Relaxed structures: R-3c Fe2O3(01-12) on Fm-3m HfO2(110)

2 cells of Fe2O3(01-12) on 3 of HfO2(110), with [2-1-10] along [001]; the film is strained by +0.9% and −1.0% in the plane and +0.4% along its normal. The learned potential PET-MAD placed the film on the substrate, for up to three pairs of terminations. DFT then relaxed up to 6 Å on each side of the interface, with the rest of the substrate held and the rest of the film rigid, and the same atoms of each slab alone.

The interface (48 Fe, 33 Hf and 138 O atoms), relaxed in r2SCAN+rVV10:
219
Lattice="0 5.0379 0 -10.6871 0 0 0 0 53.76" pbc="T T F"
O -8.905 1.212 6.744
O -5.343 1.212 6.744
O -1.781 1.212 6.744
O -8.905 3.824 6.742
O -5.343 3.824 6.742
O -1.781 3.824 6.742
Hf -7.124 5.034 6.999
Hf -3.561 5.034 6.999
Hf 0.001 5.034 6.999
Hf -8.904 2.517 8.397
Hf -5.342 2.517 8.397
Hf -1.779 2.517 8.397
O -10.686 1.262 8.569
O -7.124 1.262 8.569
O -3.561 1.262 8.569
O -10.685 3.763 8.568
O -7.123 3.763 8.568
O -3.56 3.763 8.568
O -8.905 1.262 10.349
O -5.343 1.262 10.349
O -1.78 1.262 10.349
O -8.905 3.783 10.349
O -5.343 3.783 10.349
O -1.781 3.783 10.349
Hf -7.126 0 10.421
Hf -3.563 0 10.421
Hf -0.001 0 10.421
O -7.125 1.26 12.134
O -3.562 1.26 12.134
O 0 1.26 12.134
Hf -8.906 2.519 12.134
Hf -5.343 2.519 12.134
Hf -1.781 2.519 12.134
O -7.125 3.779 12.134
O -3.562 3.779 12.134
O 0 3.779 12.134
Hf -7.125 0 13.915
Hf -3.562 0 13.915
Hf 0 0 13.915
O -8.906 1.26 13.915
O -5.343 1.26 13.915
O -1.781 1.26 13.915
O -8.906 3.779 13.915
O -5.343 3.779 13.915
O -1.781 3.779 13.915
O -7.125 1.26 15.697
O -3.562 1.26 15.697
O 0 1.26 15.697
Hf -8.906 2.519 15.697
Hf -5.343 2.519 15.697
Hf -1.781 2.519 15.697
O -7.125 3.779 15.697
O -3.562 3.779 15.697
O 0 3.779 15.697
Hf -7.125 0 17.478
Hf -3.562 0 17.478
Hf 0 0 17.478
O -8.906 1.26 17.478
O -5.343 1.26 17.478
O -1.781 1.26 17.478
O -8.906 3.779 17.478
O -5.343 3.779 17.478
O -1.781 3.779 17.478
O -7.125 1.26 19.259
O -3.562 1.26 19.259
O 0 1.26 19.259
Hf -8.906 2.519 19.259
Hf -5.343 2.519 19.259
Hf -1.781 2.519 19.259
O -7.125 3.779 19.259
O -3.562 3.779 19.259
O 0 3.779 19.259
O -8.888 1.123 20.949
Hf -3.598 0.012 20.972
O -1.698 1.256 21.043
Hf -10.669 5.026 21.043
Hf -7.133 5.018 21.038
O -5.439 1.212 21.094
O -8.954 3.661 21.11
O -5.156 3.684 21.087
O -1.935 3.749 21.084
O -3.523 1.105 22.72
O -6.965 3.806 22.718
O -10.549 1.268 22.811
Hf -1.788 2.385 22.829
O -0.199 3.795 22.838
O -7.272 1.298 22.881
Hf -8.912 2.561 22.904
Hf -5.376 2.388 22.992
O -3.592 3.514 23.363
O -8.895 3.946 24.323
O -5.238 0.863 24.418
O -1.75 1.139 24.438
Hf -7.171 0.018 24.513
Hf -10.651 5.014 24.534
Hf -3.377 4.994 24.673
O -9.004 1.385 24.887
O -6.123 3.304 24.977
O -1.552 3.725 25.102
O -7.178 0.288 26.574
O -4.308 4.601 26.568
O -10.088 4.705 26.583
Fe -9.003 1.272 26.824
Fe -6.21 3.621 26.835
O -1.927 0.541 26.905
Fe -1.151 3.799 26.993
Fe -3.626 1.165 27.377
O -10.5 2.297 27.631
O -7.835 2.736 27.595
O -5.177 2.186 27.733
O -2.534 2.794 27.866
Fe -9.304 3.747 28.443
Fe -6.692 1.158 28.477
Fe -1.14 1.255 28.554
Fe -4.014 3.716 28.621
O -8.573 0.448 28.832
O -5.887 4.484 28.858
O -0.523 4.536 28.939
O -3.301 0.407 29.082
O -6.771 1.97 30.248
O -9.421 2.961 30.24
O -1.401 1.993 30.312
O -4.113 2.942 30.347
Fe -8.688 1.221 30.615
Fe -6.053 3.719 30.637
Fe -3.341 1.223 30.747
Fe -0.657 3.739 30.655
O -10.133 0.245 31.437
O -7.487 4.705 31.407
O -4.819 0.227 31.465
O -2.122 4.701 31.461
Fe -6.262 1.224 32.21
Fe -0.919 1.224 32.21
Fe -8.937 3.736 32.21
Fe -3.593 3.736 32.21
O -8.149 1.979 32.561
O -2.805 1.979 32.561
O -5.502 2.963 32.56
O -0.158 2.963 32.56
O -6.408 0.449 33.974
O -1.064 0.449 33.974
O -9.054 4.503 33.975
O -3.711 4.503 33.975
Fe -8.291 1.204 34.327
Fe -2.948 1.204 34.327
Fe -5.617 3.731 34.326
Fe -0.274 3.731 34.326
O -9.772 2.201 35.089
O -4.428 2.201 35.089
O -7.066 2.745 35.119
O -1.723 2.745 35.119
Fe -5.878 1.217 35.882
Fe -0.534 1.217 35.882
Fe -8.546 3.743 35.882
Fe -3.203 3.743 35.882
O -7.786 0.445 36.232
O -2.442 0.445 36.232
O -10.433 4.498 36.232
O -5.089 4.498 36.232
O -5.995 1.984 37.647
O -0.651 1.984 37.647
O -8.692 2.968 37.646
O -3.348 2.968 37.646
Fe -7.901 1.212 37.998
Fe -2.558 1.212 37.998
Fe -10.576 3.723 37.998
Fe -5.232 3.723 37.998
O -9.35 0.226 38.791
O -4.007 0.226 38.791
O -6.713 4.72 38.761
O -1.369 4.72 38.761
Fe -5.487 1.224 39.554
Fe -0.143 1.224 39.554
Fe -8.162 3.736 39.553
Fe -2.818 3.736 39.553
O -7.373 1.979 39.904
O -2.03 1.979 39.904
O -10.07 2.963 39.903
O -4.726 2.963 39.903
O -5.632 0.449 41.317
O -0.289 0.449 41.317
O -8.279 4.503 41.319
O -2.935 4.503 41.319
Fe -7.516 1.204 41.67
Fe -2.173 1.204 41.67
Fe -10.185 3.731 41.67
Fe -4.842 3.731 41.67
O -8.997 2.201 42.432
O -3.653 2.201 42.432
O -6.291 2.745 42.463
O -0.947 2.745 42.463
Fe -10.463 1.213 43.177
Fe -5.119 1.213 43.177
Fe -7.783 3.726 43.173
Fe -2.44 3.726 43.173
O -7.032 0.434 43.546
O -1.688 0.434 43.546
O -9.698 4.513 43.544
O -4.354 4.513 43.544
O -10.602 2.003 44.897
O -5.258 2.003 44.897
O -7.933 2.934 44.89
O -2.59 2.934 44.89
Fe -7.189 1.161 45.331
Fe -1.845 1.161 45.331
Fe -9.859 3.778 45.328
Fe -4.515 3.778 45.328
O -8.7 0.244 46.133
O -3.356 0.244 46.133
O -6.027 4.691 46.132
O -0.684 4.691 46.132
Fe -10.143 1.398 46.686
Fe -4.799 1.398 46.686
Fe -7.471 3.541 46.683
Fe -2.128 3.541 46.683
O -6.584 1.948 47.11
O -1.241 1.948 47.11
O -9.253 2.99 47.111
O -3.909 2.99 47.111

The strained slab of R-3c Fe2O3(01-12) alone (48 Fe and 72 O atoms), relaxed in r2SCAN+rVV10:
120
Lattice="0 5.0379 0 -10.6871 0 0 0 0 33.6" pbc="T T F"
O -7.259 0.407 6.55
O -1.916 0.407 6.55
O -9.931 4.514 6.549
O -4.588 4.513 6.549
Fe -8.995 1.008 6.97
Fe -3.651 1.008 6.97
Fe -6.323 3.913 6.97
Fe -0.979 3.913 6.97
O -10.476 2.174 7.549
O -5.133 2.174 7.549
O -7.805 2.747 7.549
O -2.462 2.747 7.549
Fe -6.615 1.287 8.36
Fe -1.271 1.287 8.36
Fe -9.286 3.633 8.363
Fe -3.943 3.633 8.363
O -8.619 0.393 8.805
O -3.275 0.393 8.805
O -5.945 4.528 8.804
O -0.601 4.528 8.804
O -6.78 1.987 10.142
O -1.437 1.987 10.142
O -9.454 2.933 10.147
O -4.11 2.933 10.147
Fe -8.71 1.194 10.524
Fe -3.366 1.194 10.524
Fe -6.042 3.727 10.521
Fe -0.698 3.727 10.521
O -10.174 0.221 11.303
O -4.83 0.221 11.303
O -7.503 4.696 11.296
O -2.16 4.697 11.296
Fe -6.293 1.208 12.057
Fe -0.949 1.208 12.057
Fe -8.967 3.721 12.056
Fe -3.624 3.721 12.056
O -8.179 1.964 12.407
O -2.835 1.964 12.407
O -5.532 2.948 12.406
O -0.189 2.948 12.406
O -6.438 0.433 13.82
O -1.094 0.433 13.82
O -9.085 4.488 13.822
O -3.741 4.488 13.822
Fe -8.322 1.189 14.173
Fe -2.978 1.189 14.173
Fe -5.647 3.716 14.173
Fe -0.304 3.716 14.173
O -9.802 2.186 14.935
O -4.459 2.186 14.935
O -7.096 2.73 14.966
O -1.753 2.73 14.966
Fe -5.908 1.202 15.728
Fe -0.564 1.202 15.728
Fe -8.576 3.728 15.728
Fe -3.233 3.728 15.728
O -7.816 0.429 16.078
O -2.473 0.429 16.078
O -10.463 4.482 16.079
O -5.12 4.482 16.079
O -6.025 1.969 17.493
O -0.681 1.969 17.493
O -8.722 2.953 17.492
O -3.378 2.953 17.492
Fe -7.931 1.197 17.844
Fe -2.588 1.197 17.844
Fe -10.606 3.708 17.845
Fe -5.262 3.708 17.845
O -9.38 0.211 18.637
O -4.037 0.211 18.637
O -6.743 4.705 18.607
O -1.399 4.705 18.607
Fe -5.517 1.208 19.4
Fe -0.173 1.208 19.4
Fe -8.192 3.721 19.399
Fe -2.848 3.721 19.399
O -10.1 2.948 19.75
O -4.757 2.948 19.75
O -7.404 1.964 19.75
O -2.06 1.964 19.75
O -5.662 0.433 21.164
O -0.319 0.433 21.164
O -8.309 4.488 21.165
O -2.966 4.488 21.165
Fe -7.546 1.189 21.516
Fe -2.203 1.189 21.516
Fe -10.215 3.716 21.516
Fe -4.872 3.716 21.516
O -9.027 2.186 22.279
O -3.683 2.186 22.279
O -6.321 2.73 22.309
O -0.977 2.73 22.309
Fe -10.493 1.198 23.024
Fe -5.15 1.198 23.024
Fe -7.813 3.711 23.02
Fe -2.47 3.711 23.02
O -7.062 0.419 23.393
O -1.719 0.419 23.393
O -9.728 4.498 23.39
O -4.385 4.498 23.39
O -10.632 1.988 24.743
O -5.289 1.988 24.743
O -7.964 2.919 24.736
O -2.62 2.919 24.736
Fe -7.219 1.146 25.178
Fe -1.876 1.146 25.178
Fe -9.889 3.763 25.174
Fe -4.545 3.763 25.174
O -8.73 0.229 25.979
O -3.386 0.229 25.979
O -6.057 4.676 25.978
O -0.714 4.676 25.978
Fe -10.173 1.383 26.532
Fe -4.829 1.383 26.532
Fe -7.502 3.526 26.529
Fe -2.158 3.526 26.529
O -6.615 1.933 26.956
O -1.271 1.933 26.956
O -9.283 2.974 26.957
O -3.94 2.974 26.957
